Computed properties of Pb2HgSe2Cl2 (C2/m)

Pb2HgSe2Cl2 was derived from Pb2HgS2I2 (C2/m; itself a constructed crystal) by replacing I by Cl, then replacing S by Se.

r2SCAN: meta-GGA DFT (VASP), gave the structure
HSE06: hybrid DFT (VASP), relaxed for itself
PBEsol: plane-wave DFT (VASP), relaxed for itself
SevenNet-l3i5: machine-learned potential, relaxed for itself

Computing times, on virtual CPUs of a shared Intel Xeon server
Method | k-points | One run
r2SCAN (VASP) | 7×7×7 | not given
r2SCAN (GPAW) | 7×7×7 | 33 min on 8 CPUs
PBEsol (VASP) | 7×7×7 | not given
mBEEF (VASP) | 7×7×7 | not given
HSE06 (VASP) | 3×3×3 | not given
SevenNet-l3i5 | n/a | under 1 s on 1 CPU
One run is the wall time to compute the 7-atom cell from scratch, at fixed geometry with those k-points, plus any analysis of its bands, orbitals and charges, which differs between methods. Semilocal runs correct the energies, forces and stresses of HSE06 (VASP) for a coarse k-mesh, and a single run's time leaves them out.

A machine-learned potential finds that this structure, once disturbed, distorts and gains at least 41 meV per atom. Spin-orbit coupling is left out of the properties listed below, though the crystal holds Hg and Pb. The HSE06 k-mesh is coarse, which can put its gap about 0.1 eV off.

The crystal is monoclinic (C2/m). Its primitive cell in POSCAR format:
Pb2HgSe2Cl2
1.0
-4.3354 0 0
2.1677 7.4216 -0.0307
2.1677 2.4579 -6.9475
Se Cl Hg Pb
2 2 1 2
Direct
0.8047 0.7194 0.8901
0.1953 0.2806 0.1099
0.5201 0.7256 0.3146
0.4799 0.2744 0.6854
0 0 0
0.864 0.4516 0.2763
0.136 0.5484 0.7237

Pb has 2 Cl at 3.05 and 3 Se at 2.87 to 2.98 Å.

Property | r2SCAN | HSE06 | PBEsol | SevenNet-l3i5
Band gap (eV) | 1.91 | 2.58 | 1.46 | n/a
Formation energy (eV/atom) | −0.769 | −0.703 | −0.614 | −0.660
Volume per atom (Å³) | 31.89 | 35.04 | 30.48 | 34.65
Harmonic-mean electron mass (m_e) | 0.492 | n/a | 0.436 | n/a
Harmonic-mean hole mass (m_e) | 2.23 | n/a | 2.19 | n/a

In r2SCAN the gap is indirect; the valence edge is mainly Se p.

At 0 K, SevenNet-l3i5 finds it unstable against strain.